Relaxed structures: RaAs2O6

One point defect at a time was put into RaAs2O6: O vacancy; As vacancy. The perfect cell has 27 atoms. Its lattice was held, and the atoms relaxed.

RaAs2O6 (P-31m), relaxed in OFR2 (VASP):
{"group": "P-31m", "cell": {"a": 4.942, "c": 5.989}, "sites": [["As", "2d", "1/3", "2/3", 0.5], ["O", "6k", 0, 0.389, 0.3227], ["Ra", "1a", 0, 0, 0]]}

A neutral O vacancy in RaAs2O6 (P-31m), 27-atom cell, relaxed in HSE06 (our DFT code):
26
Lattice="4.897 0 6.0356 -2.4485 4.2409 6.0356 -2.4485 -4.2409 6.0356" pbc="T T T"
O -1.508 -2.599 4.027
O -1.508 2.599 4.027
O 3.045 0 4.297
Ra -0.042 0 6.059
O 1.501 -2.658 8.009
O -0.983 -1.782 7.981
O -2.936 0 7.984
O 1.867 0 7.993
O -0.983 1.782 7.981
O 1.501 2.658 8.009
As -2.444 -1.433 9.04
As 2.422 -1.423 9.019
As -2.444 1.433 9.04
As 2.422 1.423 9.019
As 0.005 -2.93 9.119
As 0.005 2.93 9.119
O 0.926 -1.661 10.049
O 0.926 1.661 10.049
O -1.524 -2.592 10.125
O -1.884 0 10.065
O 2.946 0 10.068
O -1.524 2.592 10.125
Ra 0.09 0 12.033
Ra -4.738 0 12.126
O 1.479 -2.608 14.036
O 1.479 2.608 14.036

A neutral O vacancy in RaAs2O6 (P-31m), 27-atom cell, relaxed in PBEsol (our DFT code):
26
Lattice="4.9289 0 5.9897 -2.4644 4.2685 5.9897 -2.4644 -4.2685 5.9897" pbc="T T T"
O -1.521 -2.614 4.023
O -1.521 2.614 4.023
O 3.065 0 4.295
Ra -0.05 0 6.012
O 1.515 -2.671 7.915
O -0.995 -1.784 7.89
O -2.952 0 7.895
O 1.882 0 7.899
O -0.995 1.784 7.89
O 1.515 2.671 7.915
As 2.438 -1.431 8.947
As 2.438 1.431 8.947
As -2.462 -1.442 8.974
As -2.462 1.442 8.974
As 0.006 -2.943 9.051
As 0.006 2.943 9.051
O 0.932 -1.671 9.996
O -1.899 0 10.02
O 2.964 0 10.017
O 0.932 1.671 9.996
O -1.535 -2.608 10.077
O -1.535 2.608 10.077
Ra 0.093 0 11.941
Ra -4.761 0 12.035
O 1.491 -2.626 13.9
O 1.491 2.626 13.9

A neutral O vacancy in RaAs2O6 (P-31m), 27-atom cell, relaxed in r2SCAN (our DFT code):
26
Lattice="4.91 0 6.0486 -2.455 4.2522 6.0486 -2.455 -4.2522 6.0486" pbc="T T T"
O -1.515 -2.604 4.044
O -1.515 2.604 4.044
O 3.053 0 4.317
Ra -0.045 0 6.07
O 1.508 -2.663 8.012
O -0.99 -1.773 7.991
O -2.944 0 7.996
O 1.868 0 8.001
O -0.99 1.773 7.991
O 1.508 2.663 8.012
As 2.427 -1.426 9.035
As 2.427 1.426 9.035
As 0.004 -2.936 9.138
As -2.452 -1.436 9.063
As -2.452 1.436 9.063
As 0.004 2.936 9.138
O 0.926 -1.664 10.073
O -1.891 0 10.097
O 2.95 0 10.098
O 0.926 1.664 10.073
O -1.529 -2.599 10.155
O -1.529 2.599 10.155
Ra 0.094 0 12.057
Ra -4.732 0 12.159
O 1.486 -2.617 14.06
O 1.486 2.617 14.06

A neutral O vacancy in RaAs2O6 (P-31m), 27-atom cell, relaxed in OFR2 (VASP):
26
Lattice="4.9419 0 5.989 -2.4709 4.2798 5.989 -2.4709 -4.2798 5.989" pbc="T T T"
O -1.525 -2.623 4.028
O -1.525 2.623 4.028
O 3.076 0 4.3
Ra -0.052 0 6.012
O 1.516 -2.681 7.907
O -0.994 -1.793 7.884
O -2.959 0 7.89
O 1.884 0 7.892
O -0.994 1.793 7.884
O 1.516 2.681 7.907
As 2.442 -1.436 8.945
As 2.442 1.436 8.945
As 0.005 -2.958 9.048
As -2.466 -1.446 8.973
As -2.466 1.446 8.973
As 0.005 2.958 9.048
O 0.93 -1.675 9.996
O -1.907 0 10.028
O 2.968 0 10.023
O 0.93 1.675 9.996
O -1.537 -2.617 10.081
O -1.537 2.617 10.081
Ra 0.096 0 11.938
Ra -4.764 0 12.041
O 1.495 -2.632 13.893
O 1.495 2.632 13.893

A neutral As vacancy in RaAs2O6 (P-31m), 27-atom cell, spin-polarized, relaxed in HSE06 (our DFT code):
{"group": "R32", "cell": {"a": 8.482, "c": 18.107}, "sites": [["As", "6c", 0, 0, 0.3373], ["As", "9d", 0, 0.336, 0], ["O", "18f", 0.07, 0.2194, 0.0629], ["O", "18f", 0.0738, 0.2, 0.7204], ["O", "18f", 0.0769, 0.2061, 0.3937], ["Ra", "9e", 0, 0.6501, 0.5]]}

A neutral As vacancy in RaAs2O6 (P-31m), 27-atom cell, spin-polarized, relaxed in PBEsol (our DFT code):
{"group": "R32", "cell": {"a": 8.537, "c": 17.969}, "sites": [["As", "6c", 0, 0, 0.1606], ["As", "9e", 0, 0.3291, 0.5], ["O", "18f", 0.0683, 0.2215, 0.5667], ["O", "18f", 0.0758, 0.2078, 0.8969], ["O", "18f", 0.0784, 0.2003, 0.2192], ["Ra", "9d", 0, 0.6452, 0]]}

A neutral As vacancy in RaAs2O6 (P-31m), 27-atom cell, spin-polarized, relaxed in r2SCAN (our DFT code):
{"group": "R32", "cell": {"a": 8.504, "c": 18.146}, "sites": [["As", "6c", 0, 0, 0.1619], ["As", "9e", 0, 0.3328, 0.5], ["O", "18f", 0.0693, 0.219, 0.5637], ["O", "18f", 0.0757, 0.2067, 0.8949], ["O", "18f", 0.0759, 0.2003, 0.2197], ["Ra", "9d", 0, 0.6487, 0]]}

A neutral As vacancy in RaAs2O6 (P-31m), 27-atom cell, spin-polarized, relaxed in OFR2 (VASP):
{"group": "R32", "cell": {"a": 8.56, "c": 17.967}, "sites": [["As", "6c", 0, 0, 0.1608], ["As", "9e", 0, 0.3304, 0.5], ["O", "18f", 0.0674, 0.2171, 0.566], ["O", "18f", 0.0743, 0.2073, 0.8971], ["O", "18f", 0.0778, 0.2006, 0.2202], ["Ra", "9d", 0, 0.6477, 0]]}
